Relaxed surfaces of CaMnGeO4 (Pnma)

Miller indices refer to the conventional cell with roughly a = 11.3 Å, b = 6.5 Å, c = 5.1 Å. A slab's termination, or an adsorbate's site, needn't be the most stable one. Unless it was free, the lattice is the bulk crystal's, which may come from another functional.

A (121) slab with OH added as an adsorbate (12 Ca, 12 Ge, 1 H, 12 Mn and 49 O atoms, net moment 1 μB), relaxed in r2SCAN+U with the first 27 atoms held:
86
Lattice="12.1191 0 0 4.298 11.6408 0 0 0 23.0346" pbc="T T F"
O 5.914 3.599 6.305
O 14.192 11.571 6.657
O 6.515 0.73 6.842
O 0.576 1.277 6.885
O 14.83 7.871 7.079
Ca 10.106 10.261 7.084
O 8.877 8.287 7.221
Ca 7.601 4.645 7.258
Ge 5.851 2.268 7.379
O 11.742 8.923 7.399
Ge 11.268 0.536 7.546
Ge 14.221 6.349 7.542
Mn 8.45 1.114 7.626
O 5.967 9.034 7.559
Mn 2.372 1.481 7.681
Mn 10.729 7.317 7.72
Mn 4.707 7.371 7.668
O 3.495 5.404 7.756
O 12.623 5.892 7.914
Ca 13.718 9.66 8.016
O 9.766 5.239 8.068
O 6.646 6.473 8.052
Ge 7.379 8.129 8.055
O 4.302 2.014 8.258
Ca 11.698 3.684 8.299
O 10.399 1.872 8.445
O 7.241 2.723 8.501
O 15.726 10.999 8.88
O 1.553 2.947 9.071
O 9.771 10.649 9.328
O 12.719 11.394 9.334
O 2.269 0.341 9.491
Ca 3.607 4.01 9.582
Ca 5.479 9.966 9.702
Ge 9.825 5.545 9.816
O 7.433 8.382 9.822
O 10.509 7.192 9.92
O 4.551 7.69 9.851
O 13.765 8.29 10.095
Mn 4.275 0.67 10.197
Ge 11.212 11.231 10.156
Mn 10.355 0.663 10.258
Mn 12.516 6.439 10.257
Mn 6.444 6.492 10.266
Ge 1.647 1.769 10.395
O 11.235 4.657 10.424
O 2.402 5.77 10.622
O 5.468 4.59 10.714
O 8.334 5.287 10.669
Ge 3.068 7.421 10.719
Ca 7.394 3.036 10.794
O 6.258 1.055 10.91
Ca 9.269 8.955 10.987
O 12.258 1.496 11.2
O 3.149 2.238 11.182
O 9.274 2.008 11.568
O 11.236 10.222 11.649
O 5.616 10.225 12.01
O 14.471 11.102 12.11
Ca 13.275 9.236 12.18
O 8.581 10.952 12.214
O 3.12 7.755 12.449
Ca 11.359 3.287 12.527
Ge 5.531 4.841 12.481
O 6.271 6.492 12.468
O 12.398 7.034 12.597
Mn 6.081 0.043 12.813
Mn 2.179 5.53 12.802
O 9.413 7.536 12.78
Mn 0.08 0.203 12.911
Ge 9.347 0.865 12.926
Mn 8.205 5.588 12.865
O 6.943 3.933 12.987
Ge 10.803 6.589 12.992
O 13.374 3.889 13.117
Ge 7.018 10.699 13.116
O 4.047 4.702 13.33
Ca 5.288 8.305 13.267
Ca 3.029 2.558 13.459
O 10.208 5.064 13.453
O 7.803 0.349 13.573
O 2.007 0.564 13.657
O 5.26 1.476 13.688
O 10.728 1.403 13.849
H 5.973 2.112 13.866
O 7.01 9.346 14.16

A (121) slab with O added as an adsorbate (12 Ca, 12 Ge, 12 Mn and 49 O atoms, net moment 2 μB), relaxed in r2SCAN+U with the first 27 atoms held:
85
Lattice="12.1191 0 0 4.298 11.6408 0 0 0 23.0346" pbc="T T F"
O 5.914 3.599 6.305
O 14.192 11.571 6.657
O 6.515 0.73 6.842
O 0.576 1.277 6.885
O 14.83 7.871 7.079
Ca 10.106 10.261 7.084
O 8.877 8.287 7.221
Ca 7.601 4.645 7.258
Ge 5.851 2.268 7.379
O 11.742 8.923 7.399
Ge 11.268 0.536 7.546
Ge 14.221 6.349 7.542
Mn 8.45 1.114 7.626
O 5.967 9.034 7.559
Mn 2.372 1.481 7.681
Mn 10.729 7.317 7.72
Mn 4.707 7.371 7.668
O 3.495 5.404 7.756
O 12.623 5.892 7.914
Ca 13.718 9.66 8.016
O 9.766 5.239 8.068
O 6.646 6.473 8.052
Ge 7.379 8.129 8.055
O 4.302 2.014 8.258
Ca 11.698 3.684 8.299
O 10.399 1.872 8.445
O 7.241 2.723 8.501
O 15.748 11.007 8.881
O 1.58 2.94 9.075
O 9.782 10.747 9.316
O 12.743 11.465 9.363
O 2.312 0.329 9.521
Ca 3.634 4.033 9.606
Ca 5.482 9.958 9.687
Ge 9.824 5.528 9.811
O 10.482 7.176 9.845
O 7.39 8.387 9.815
O 4.578 7.663 9.914
O 13.8 8.308 10.119
Mn 10.363 0.649 10.241
Mn 4.38 0.77 10.155
Mn 6.464 6.45 10.238
Ge 11.24 11.246 10.23
Mn 12.464 6.486 10.302
Ge 1.672 1.761 10.393
O 11.18 4.571 10.409
O 8.316 5.245 10.628
O 2.414 5.74 10.612
Ge 3.053 7.401 10.725
Ca 7.494 2.944 10.827
O 5.548 4.521 10.787
Ca 9.295 8.965 10.801
O 6.285 1.05 10.984
O 12.295 1.515 11.233
O 3.158 2.246 11.215
O 11.35 9.95 11.419
O 9.319 1.809 11.755
O 5.57 10.24 12.065
O 14.896 10.961 12.112
O 12.3 6.818 12.352
Ca 13.208 9.092 12.441
Ge 5.667 4.811 12.534
O 6.402 6.492 12.49
O 9.139 7.43 12.451
O 3.096 7.616 12.498
O 8.612 10.726 12.549
Ca 11.295 3.435 12.554
Mn 0.163 0.057 12.804
Mn 2.072 5.616 12.785
Mn 8.289 5.787 12.773
Ge 9.573 0.58 13.002
O 7.251 4.14 13.008
O 13.321 3.949 13.179
Ge 10.752 7.076 13.194
Ge 7 10.605 13.245
Ca 5.207 8.216 13.285
Mn 10.619 10.495 13.315
Ca 2.85 2.647 13.425
O 4.186 4.588 13.369
O 10.069 5.414 13.505
O 1.891 0.535 13.594
O 12.567 11.285 13.634
O 11.055 1.182 13.805
O 11.169 8.59 13.959
O 6.701 9.366 14.379

A (121) slab with O added as an adsorbate (12 Ca, 12 Ge, 12 Mn and 49 O atoms), relaxed in r2SCAN+U with the first 27 atoms held:
85
Lattice="12.1191 0 0 4.298 11.6408 0 0 0 23.0346" pbc="T T F"
O 5.914 3.599 6.305
O 14.192 11.571 6.657
O 6.515 0.73 6.842
O 0.576 1.277 6.885
O 14.83 7.871 7.079
Ca 10.106 10.261 7.084
O 8.877 8.287 7.221
Ca 7.601 4.645 7.258
Ge 5.851 2.268 7.379
O 11.742 8.923 7.399
Ge 11.268 0.536 7.546
Ge 14.221 6.349 7.542
Mn 8.45 1.114 7.626
O 5.967 9.034 7.559
Mn 2.372 1.481 7.681
Mn 10.729 7.317 7.72
Mn 4.707 7.371 7.668
O 3.495 5.404 7.756
O 12.623 5.892 7.914
Ca 13.718 9.66 8.016
O 9.766 5.239 8.068
O 6.646 6.473 8.052
Ge 7.379 8.129 8.055
O 4.302 2.014 8.258
Ca 11.698 3.684 8.299
O 10.399 1.872 8.445
O 7.241 2.723 8.501
O 15.75 11.022 8.895
O 1.577 2.936 9.065
O 9.791 10.712 9.327
O 12.746 11.458 9.375
O 2.315 0.328 9.517
Ca 3.635 4.02 9.551
Ca 5.49 9.959 9.687
Ge 9.813 5.517 9.82
O 10.506 7.156 9.83
O 7.405 8.396 9.816
O 4.564 7.708 9.879
Mn 4.39 0.744 10.117
O 13.793 8.314 10.123
Mn 10.339 0.668 10.24
Ge 11.242 11.225 10.244
Mn 6.491 6.482 10.269
Mn 12.46 6.472 10.291
Ge 1.682 1.761 10.382
O 11.186 4.573 10.418
O 2.417 5.732 10.559
O 5.471 4.587 10.719
O 8.318 5.207 10.651
Ge 3.054 7.392 10.672
Ca 7.397 2.963 10.887
Ca 9.319 8.906 10.857
O 6.267 1.032 10.971
O 3.177 2.244 11.195
O 12.324 1.557 11.261
O 11.373 9.935 11.437
O 9.314 1.831 11.777
O 5.6 10.275 12.08
O 14.932 10.979 12.123
O 6.203 6.583 12.444
O 12.549 6.689 12.404
Ca 13.251 9.096 12.442
Ge 5.514 4.935 12.461
O 9.406 7.381 12.46
O 3.077 7.518 12.473
Ca 11.303 3.475 12.552
O 8.648 10.687 12.637
Mn 2.133 5.669 12.728
Mn 0.192 0.087 12.809
Mn 8.358 5.641 12.858
Ge 9.592 0.594 13.014
O 6.911 4.056 13.03
O 13.433 4.108 13.049
O 3.911 4.78 13.201
Ge 10.923 6.965 13.264
Ca 5.154 8.284 13.318
Ge 7.019 10.621 13.288
Ca 2.902 2.658 13.36
Mn 10.669 10.37 13.364
O 1.929 0.581 13.594
O 12.609 11.272 13.646
O 10.382 5.328 13.672
O 11.082 1.215 13.802
O 11.433 8.51 13.954
O 6.649 9.418 14.439

A (121) slab (12 Ca, 12 Ge, 12 Mn and 48 O atoms, net moment 2 μB), relaxed in r2SCAN+U with the first 27 atoms held:
84
Lattice="12.1191 0 0 4.298 11.6408 0 0 0 23.0346" pbc="T T F"
O 5.914 3.599 6.305
O 14.192 11.571 6.657
O 6.515 0.73 6.842
O 0.576 1.277 6.885
O 14.83 7.871 7.079
Ca 10.106 10.261 7.084
O 8.877 8.287 7.221
Ca 7.601 4.645 7.258
Ge 5.851 2.268 7.379
O 11.742 8.923 7.399
Ge 11.268 0.536 7.546
Ge 14.221 6.349 7.542
Mn 8.45 1.114 7.626
O 5.967 9.034 7.559
Mn 2.372 1.481 7.681
Mn 10.729 7.317 7.72
Mn 4.707 7.371 7.668
O 3.495 5.404 7.756
O 12.623 5.892 7.914
Ca 13.718 9.66 8.016
O 9.766 5.239 8.068
O 6.646 6.473 8.052
Ge 7.379 8.129 8.055
O 4.302 2.014 8.258
Ca 11.698 3.684 8.299
O 10.399 1.872 8.445
O 7.241 2.723 8.501
O 15.74 11.01 8.887
O 1.57 2.932 9.074
O 9.75 10.714 9.333
O 12.731 11.44 9.35
O 2.295 0.325 9.516
Ca 3.593 4.053 9.616
Ca 5.483 9.952 9.672
Ge 9.821 5.532 9.809
O 7.421 8.397 9.825
O 10.467 7.186 9.855
O 4.572 7.679 9.893
O 13.806 8.373 10.139
Mn 4.318 0.702 10.203
Mn 10.367 0.667 10.229
Mn 6.463 6.456 10.237
Ge 11.228 11.181 10.169
Ge 1.654 1.756 10.388
O 11.199 4.594 10.386
Mn 12.395 6.502 10.482
O 8.291 5.249 10.579
O 2.376 5.786 10.627
Ge 3.053 7.425 10.717
Ca 7.462 2.999 10.808
O 5.502 4.544 10.758
Ca 9.313 8.83 11.007
O 6.306 0.978 11.063
O 12.265 1.503 11.205
O 3.134 2.238 11.225
O 11.307 10.018 11.506
O 9.313 1.872 11.669
O 5.508 10.324 12.052
O 14.784 11.018 12.169
Ca 13.247 9.14 12.299
O 8.525 11.013 12.401
Ca 11.272 3.418 12.475
Ge 5.625 4.828 12.513
O 6.395 6.489 12.478
O 12.268 6.989 12.498
O 3.132 7.699 12.48
O 9.221 7.344 12.685
Mn 0.086 0.109 12.818
Mn 8.306 5.719 12.772
Mn 14.084 5.748 12.827
Mn 10.537 11.474 12.868
Ge 9.513 0.72 12.986
O 7.165 4.072 12.951
O 13.268 4.036 13.146
Ge 6.953 10.746 13.18
O 9.966 5.069 13.3
Ca 5.268 8.242 13.261
Ca 2.782 2.753 13.42
O 4.145 4.632 13.358
O 1.798 0.624 13.603
O 12.4 11.619 13.645
Ge 10.759 6.774 13.713
O 11.003 1.266 13.797
O 6.802 9.451 14.271

A (121) slab with O2H added as an adsorbate (12 Ca, 12 Ge, 1 H, 12 Mn and 50 O atoms, net moment 1 μB), relaxed in r2SCAN+U with the first 27 atoms held:
87
Lattice="12.1191 0 0 4.298 11.6408 0 0 0 23.0346" pbc="T T F"
O 5.914 3.599 6.305
O 14.192 11.571 6.657
O 6.515 0.73 6.842
O 0.576 1.277 6.885
O 14.83 7.871 7.079
Ca 10.106 10.261 7.084
O 8.877 8.287 7.221
Ca 7.601 4.645 7.258
Ge 5.851 2.268 7.379
O 11.742 8.923 7.399
Ge 11.268 0.536 7.546
Ge 14.221 6.349 7.542
Mn 8.45 1.114 7.626
O 5.967 9.034 7.559
Mn 2.372 1.481 7.681
Mn 10.729 7.317 7.72
Mn 4.707 7.371 7.668
O 3.495 5.404 7.756
O 12.623 5.892 7.914
Ca 13.718 9.66 8.016
O 9.766 5.239 8.068
O 6.646 6.473 8.052
Ge 7.379 8.129 8.055
O 4.302 2.014 8.258
Ca 11.698 3.684 8.299
O 10.399 1.872 8.445
O 7.241 2.723 8.501
O 15.727 10.999 8.879
O 1.555 2.95 9.074
O 9.767 10.655 9.32
O 12.72 11.4 9.327
O 2.272 0.347 9.5
Ca 3.605 4.006 9.579
Ca 5.48 9.97 9.701
Ge 9.824 5.539 9.817
O 4.55 7.688 9.85
O 7.432 8.379 9.821
O 10.506 7.187 9.918
O 13.762 8.291 10.096
Ge 11.213 11.222 10.148
Mn 4.272 0.66 10.232
Mn 10.355 0.665 10.258
Mn 12.513 6.446 10.252
Mn 6.444 6.495 10.257
Ge 1.65 1.776 10.403
O 11.233 4.654 10.427
O 2.398 5.771 10.618
O 5.474 4.588 10.705
O 8.333 5.278 10.672
Ge 3.066 7.423 10.717
Ca 7.391 3.021 10.792
O 6.266 1.037 10.931
Ca 9.273 8.949 10.974
O 12.256 1.506 11.199
O 3.144 2.248 11.202
O 9.261 1.995 11.588
O 11.251 10.181 11.613
O 5.617 10.219 12.004
O 14.499 11.095 12.094
Ca 13.282 9.242 12.193
O 8.578 10.939 12.186
O 3.12 7.754 12.448
Ca 11.347 3.281 12.535
Ge 5.507 4.857 12.465
O 6.269 6.493 12.462
O 12.396 7.033 12.604
Mn 2.153 5.544 12.797
O 9.411 7.537 12.774
Mn 10.409 11.626 12.82
Mn 0.089 0.197 12.9
Ge 9.362 0.838 12.935
Mn 8.199 5.606 12.856
O 6.911 3.934 13
Ge 10.8 6.587 12.992
O 13.352 3.903 13.138
Ge 7.024 10.698 13.103
O 4.024 4.719 13.307
Ca 5.288 8.312 13.269
O 10.192 5.065 13.449
Ca 2.994 2.584 13.501
O 7.842 0.26 13.58
O 2.01 0.565 13.639
O 5.146 1.36 13.676
O 10.739 1.389 13.852
H 6.307 2.794 14.122
O 7.017 9.347 14.151
O 5.781 2.15 14.674

A (121) slab with OH added as an adsorbate (12 Ca, 12 Ge, 1 H, 12 Mn and 49 O atoms, net moment 1 μB), relaxed in r2SCAN+U with the first 27 atoms held:
86
Lattice="12.1191 0 0 4.298 11.6408 0 0 0 23.0346" pbc="T T F"
O 5.914 3.599 6.305
O 14.192 11.571 6.657
O 6.515 0.73 6.842
O 0.576 1.277 6.885
O 14.83 7.871 7.079
Ca 10.106 10.261 7.084
O 8.877 8.287 7.221
Ca 7.601 4.645 7.258
Ge 5.851 2.268 7.379
O 11.742 8.923 7.399
Ge 11.268 0.536 7.546
Ge 14.221 6.349 7.542
Mn 8.45 1.114 7.626
O 5.967 9.034 7.559
Mn 2.372 1.481 7.681
Mn 10.729 7.317 7.72
Mn 4.707 7.371 7.668
O 3.495 5.404 7.756
O 12.623 5.892 7.914
Ca 13.718 9.66 8.016
O 9.766 5.239 8.068
O 6.646 6.473 8.052
Ge 7.379 8.129 8.055
O 4.302 2.014 8.258
Ca 11.698 3.684 8.299
O 10.399 1.872 8.445
O 7.241 2.723 8.501
O 15.748 11.004 8.87
O 1.506 2.878 9.146
O 9.773 10.673 9.326
O 12.726 11.417 9.283
O 2.322 0.302 9.492
Ca 3.583 3.991 9.583
Ca 5.481 9.957 9.681
Ge 9.805 5.534 9.815
O 4.551 7.695 9.835
O 7.427 8.389 9.824
O 10.491 7.178 9.909
O 13.773 8.289 10.093
Mn 10.305 0.661 10.202
Ge 11.257 11.15 10.151
Mn 4.334 0.641 10.262
Mn 6.423 6.502 10.285
Mn 12.492 6.489 10.258
Ge 1.679 1.678 10.436
O 11.21 4.64 10.425
O 2.372 5.75 10.57
O 5.434 4.594 10.713
O 8.31 5.282 10.663
Ge 3.064 7.392 10.681
Ca 7.385 3.02 10.833
O 6.355 0.963 11.013
Ca 9.282 8.928 10.993
O 3.161 2.208 11.23
O 12.347 1.357 11.352
O 11.358 9.996 11.493
O 9.297 2.023 11.673
O 14.482 11.088 11.887
O 5.604 10.379 12.008
O 8.61 11.004 12.219
Ca 13.36 9.215 12.282
O 3.111 7.654 12.424
Ca 11.321 3.257 12.463
Ge 5.487 4.864 12.482
O 6.179 6.529 12.489
O 12.387 7.015 12.606
Mn 2.162 5.621 12.785
O 9.416 7.485 12.769
Mn 10.55 11.494 12.839
Ge 9.445 0.746 12.895
Mn 8.152 5.637 12.86
Mn 4.387 11.637 12.894
O 6.911 3.967 12.969
Ge 10.801 6.525 12.99
O 13.261 4.016 13.105
Ge 7.079 10.73 13.127
O 3.995 4.647 13.314
Ca 2.776 2.68 13.446
O 10.176 5.012 13.449
Ca 5.187 8.416 13.378
O 8.042 0.096 13.671
O 2.095 0.576 13.733
O 10.951 1.202 13.738
O 7.123 9.289 14.027
O 3.949 10.223 14.151
H 15.862 10.65 14.988

A (121) slab with O added as an adsorbate (12 Ca, 12 Ge, 12 Mn and 49 O atoms), relaxed in r2SCAN+U with the first 27 atoms held:
85
Lattice="12.1191 0 0 4.298 11.6408 0 0 0 23.0346" pbc="T T F"
O 5.914 3.599 6.305
O 14.192 11.571 6.657
O 6.515 0.73 6.842
O 0.576 1.277 6.885
O 14.83 7.871 7.079
Ca 10.106 10.261 7.084
O 8.877 8.287 7.221
Ca 7.601 4.645 7.258
Ge 5.851 2.268 7.379
O 11.742 8.923 7.399
Ge 11.268 0.536 7.546
Ge 14.221 6.349 7.542
Mn 8.45 1.114 7.626
O 5.967 9.034 7.559
Mn 2.372 1.481 7.681
Mn 10.729 7.317 7.72
Mn 4.707 7.371 7.668
O 3.495 5.404 7.756
O 12.623 5.892 7.914
Ca 13.718 9.66 8.016
O 9.766 5.239 8.068
O 6.646 6.473 8.052
Ge 7.379 8.129 8.055
O 4.302 2.014 8.258
Ca 11.698 3.684 8.299
O 10.399 1.872 8.445
O 7.241 2.723 8.501
O 15.748 11.008 8.87
O 1.502 2.857 9.136
O 12.7 11.4 9.24
O 9.81 10.612 9.367
O 2.336 0.282 9.474
Ca 3.568 3.949 9.549
Ca 5.477 9.953 9.687
Ge 9.791 5.536 9.821
O 4.543 7.661 9.849
O 7.439 8.385 9.825
O 10.474 7.186 9.887
Mn 10.26 0.724 10.175
Mn 12.461 6.565 10.214
O 13.805 8.279 10.153
Ge 11.3 11.093 10.205
Mn 4.346 0.575 10.266
Mn 6.44 6.528 10.286
Ge 1.665 1.64 10.423
O 11.204 4.676 10.462
O 2.302 5.682 10.539
O 5.376 4.645 10.698
O 8.295 5.288 10.676
Ge 3.056 7.301 10.66
Ca 7.309 3.023 10.834
O 6.362 0.934 11.007
Ca 9.303 8.911 11.042
O 3.151 2.186 11.217
O 12.332 1.354 11.329
O 11.406 9.969 11.574
O 9.252 2.208 11.696
O 14.168 11.238 11.764
O 5.609 10.343 11.976
O 8.587 10.983 12.213
Ca 11.309 3.169 12.437
O 3.104 7.347 12.44
Ge 5.413 4.941 12.452
O 6.166 6.559 12.496
Ca 13.62 9.277 12.502
Mn 2.154 5.609 12.735
O 12.536 6.811 12.672
O 9.562 7.373 12.745
Ge 9.314 0.877 12.888
Mn 8.157 5.58 12.87
Mn 10.513 11.491 12.858
Mn 16.327 11.461 12.878
O 6.773 3.992 12.997
O 13.339 4.12 13.04
Ge 10.902 6.361 12.991
Ge 7.035 10.725 13.109
O 3.839 4.708 13.212
Ca 2.796 2.604 13.408
Ca 5.121 8.452 13.405
O 10.205 4.897 13.496
O 15.618 9.977 13.624
O 7.904 0.339 13.726
O 2.078 0.573 13.729
O 10.862 1.189 13.689
O 7.079 9.298 14.037

A (121) slab with O added as an adsorbate (12 Ca, 12 Ge, 12 Mn and 49 O atoms), relaxed in r2SCAN+U with the first 27 atoms held:
85
Lattice="12.1191 0 0 4.298 11.6408 0 0 0 23.0346" pbc="T T F"
O 5.914 3.599 6.305
O 14.192 11.571 6.657
O 6.515 0.73 6.842
O 0.576 1.277 6.885
O 14.83 7.871 7.079
Ca 10.106 10.261 7.084
O 8.877 8.287 7.221
Ca 7.601 4.645 7.258
Ge 5.851 2.268 7.379
O 11.742 8.923 7.399
Ge 11.268 0.536 7.546
Ge 14.221 6.349 7.542
Mn 8.45 1.114 7.626
O 5.967 9.034 7.559
Mn 2.372 1.481 7.681
Mn 10.729 7.317 7.72
Mn 4.707 7.371 7.668
O 3.495 5.404 7.756
O 12.623 5.892 7.914
Ca 13.718 9.66 8.016
O 9.766 5.239 8.068
O 6.646 6.473 8.052
Ge 7.379 8.129 8.055
O 4.302 2.014 8.258
Ca 11.698 3.684 8.299
O 10.399 1.872 8.445
O 7.241 2.723 8.501
O 15.665 11.128 8.996
O 1.524 2.872 9.095
O 12.726 11.436 9.233
O 9.807 10.655 9.337
O 2.321 0.287 9.455
Ca 3.587 3.981 9.574
Ca 5.496 9.944 9.712
Ge 9.818 5.532 9.817
O 4.567 7.684 9.817
O 7.438 8.403 9.82
O 10.492 7.182 9.906
Mn 10.294 0.76 10.126
O 13.832 8.317 10.106
Ge 11.296 11.134 10.166
Mn 4.339 0.614 10.256
Mn 6.43 6.52 10.305
Mn 12.491 6.568 10.291
Ge 1.672 1.671 10.401
O 11.227 4.637 10.399
O 2.34 5.725 10.49
Ge 3.079 7.337 10.648
O 5.437 4.604 10.711
O 8.316 5.294 10.653
Ca 7.339 3.052 10.796
O 6.368 0.96 10.992
Ca 9.312 8.931 10.994
O 12.308 1.375 11.239
O 3.159 2.181 11.2
O 9.37 2.008 11.368
O 11.433 9.993 11.508
O 14.38 11.235 11.546
O 5.644 10.316 11.966
O 8.609 10.98 12.233
Ca 11.388 3.275 12.419
O 3.146 7.48 12.399
Ca 13.643 9.271 12.424
Ge 5.512 4.864 12.488
O 6.182 6.535 12.498
O 12.415 7.046 12.59
Ge 9.438 0.815 12.75
Mn 2.201 5.581 12.766
O 9.433 7.516 12.788
Mn 10.543 11.473 12.814
O 6.959 3.975 12.938
Mn 8.169 5.676 12.858
Mn 4.33 11.507 12.895
Ge 10.83 6.564 12.988
O 13.305 3.989 13.087
Ge 7.055 10.704 13.119
O 4.029 4.579 13.31
Ca 2.793 2.626 13.434
O 10.208 5.03 13.388
Ca 5.09 8.446 13.4
O 8.041 0.235 13.546
O 10.894 1.242 13.597
O 15.604 10.07 13.586
O 2.019 0.554 13.668
O 7.043 9.315 14.096

A (121) slab with O2H added as an adsorbate (12 Ca, 12 Ge, 1 H, 12 Mn and 50 O atoms, net moment 1 μB), relaxed in r2SCAN+U with the first 27 atoms held:
87
Lattice="12.1191 0 0 4.298 11.6408 0 0 0 23.0346" pbc="T T F"
O 5.914 3.599 6.305
O 14.192 11.571 6.657
O 6.515 0.73 6.842
O 0.576 1.277 6.885
O 14.83 7.871 7.079
Ca 10.106 10.261 7.084
O 8.877 8.287 7.221
Ca 7.601 4.645 7.258
Ge 5.851 2.268 7.379
O 11.742 8.923 7.399
Ge 11.268 0.536 7.546
Ge 14.221 6.349 7.542
Mn 8.45 1.114 7.626
O 5.967 9.034 7.559
Mn 2.372 1.481 7.681
Mn 10.729 7.317 7.72
Mn 4.707 7.371 7.668
O 3.495 5.404 7.756
O 12.623 5.892 7.914
Ca 13.718 9.66 8.016
O 9.766 5.239 8.068
O 6.646 6.473 8.052
Ge 7.379 8.129 8.055
O 4.302 2.014 8.258
Ca 11.698 3.684 8.299
O 10.399 1.872 8.445
O 7.241 2.723 8.501
O 15.669 11.134 9.009
O 1.554 2.915 9.055
O 9.794 10.679 9.324
O 12.737 11.435 9.252
O 2.303 0.317 9.465
Ca 3.603 3.998 9.566
Ca 5.51 9.95 9.741
Ge 9.816 5.54 9.815
O 4.564 7.689 9.812
O 7.441 8.396 9.816
O 10.49 7.189 9.908
O 13.817 8.323 10.091
Mn 10.34 0.748 10.162
Ge 11.283 11.161 10.152
Mn 4.32 0.628 10.26
Mn 6.432 6.526 10.302
Mn 12.493 6.546 10.275
Ge 1.664 1.728 10.376
O 11.232 4.652 10.392
O 2.348 5.738 10.501
Ge 3.074 7.358 10.646
O 5.449 4.612 10.711
O 8.32 5.296 10.66
Ca 7.346 3.049 10.789
O 6.346 0.974 10.99
Ca 9.306 8.954 10.966
O 12.28 1.492 11.184
O 3.151 2.213 11.193
O 9.353 1.966 11.324
O 11.417 10.002 11.48
O 14.505 11.244 11.672
O 5.729 10.241 11.962
O 8.625 10.961 12.251
Ca 11.376 3.349 12.431
O 3.136 7.532 12.39
Ca 13.52 9.274 12.353
Ge 5.524 4.864 12.488
O 6.199 6.534 12.503
O 12.397 7.082 12.577
Ge 9.444 0.859 12.786
Mn 2.208 5.614 12.78
O 9.405 7.581 12.79
Mn 10.535 11.479 12.815
O 6.967 3.97 12.939
Mn 8.172 5.681 12.861
Mn 0.141 0.105 12.981
Ge 10.805 6.637 12.981
O 13.313 4.015 13.099
Ge 7.067 10.671 13.125
O 4.038 4.602 13.31
Ca 2.811 2.654 13.425
O 10.196 5.099 13.387
Ca 5.132 8.42 13.39
O 8.04 0.204 13.52
O 2.085 0.56 13.688
O 10.779 1.466 13.685
O 15.399 10.033 13.752
O 7.009 9.353 14.204
O 3.534 9.262 14.992
H 3.753 9.964 15.618

A (121) slab with O2H added as an adsorbate (12 Ca, 12 Ge, 1 H, 12 Mn and 50 O atoms, net moment 1 μB), relaxed in r2SCAN+U with the first 27 atoms held:
87
Lattice="12.1191 0 0 4.298 11.6408 0 0 0 23.0346" pbc="T T F"
O 5.914 3.599 6.305
O 14.192 11.571 6.657
O 6.515 0.73 6.842
O 0.576 1.277 6.885
O 14.83 7.871 7.079
Ca 10.106 10.261 7.084
O 8.877 8.287 7.221
Ca 7.601 4.645 7.258
Ge 5.851 2.268 7.379
O 11.742 8.923 7.399
Ge 11.268 0.536 7.546
Ge 14.221 6.349 7.542
Mn 8.45 1.114 7.626
O 5.967 9.034 7.559
Mn 2.372 1.481 7.681
Mn 10.729 7.317 7.72
Mn 4.707 7.371 7.668
O 3.495 5.404 7.756
O 12.623 5.892 7.914
Ca 13.718 9.66 8.016
O 9.766 5.239 8.068
O 6.646 6.473 8.052
Ge 7.379 8.129 8.055
O 4.302 2.014 8.258
Ca 11.698 3.684 8.299
O 10.399 1.872 8.445
O 7.241 2.723 8.501
O 15.742 10.998 8.865
O 1.552 2.909 9.076
O 12.742 11.436 9.32
O 9.79 10.673 9.351
O 2.311 0.304 9.491
Ca 3.594 3.998 9.566
Ca 5.467 9.951 9.672
Ge 9.801 5.536 9.815
O 4.548 7.676 9.827
O 7.427 8.393 9.826
O 10.472 7.188 9.911
O 13.784 8.319 10.131
Mn 4.323 0.655 10.241
Mn 10.358 0.7 10.213
Ge 11.276 11.147 10.186
Mn 6.413 6.505 10.3
Mn 12.476 6.543 10.274
Ge 1.652 1.716 10.384
O 11.21 4.654 10.421
O 2.336 5.733 10.51
O 5.439 4.588 10.716
O 8.306 5.284 10.665
Ge 3.052 7.361 10.658
Ca 7.381 3.01 10.835
O 6.329 0.951 11.047
Ca 9.295 8.933 10.978
O 12.276 1.463 11.206
O 3.131 2.2 11.221
O 11.39 9.998 11.534
O 9.287 2.005 11.698
O 5.509 10.306 12.014
O 14.658 11.138 11.955
O 8.527 11.013 12.305
Ca 11.314 3.289 12.437
O 3.109 7.517 12.407
Ge 5.483 4.833 12.49
O 6.159 6.507 12.519
Ca 13.49 9.227 12.453
O 12.373 7.045 12.621
Mn 2.164 5.588 12.761
O 9.388 7.532 12.787
Ge 9.477 0.769 12.944
Mn 8.14 5.636 12.861
Mn 10.554 11.473 12.855
Mn 4.326 11.604 12.896
O 6.919 3.946 12.966
Ge 10.781 6.578 13
O 13.251 3.999 13.108
Ge 6.964 10.685 13.119
O 3.988 4.562 13.303
Ca 2.716 2.634 13.421
O 10.162 5.05 13.428
Ca 5.058 8.333 13.457
O 8.082 0.05 13.658
O 1.8 0.521 13.656
O 10.988 1.237 13.767
O 15.42 9.908 13.944
O 6.94 9.351 14.162
O 3.693 9.227 15.197
H 3.986 9.974 15.735
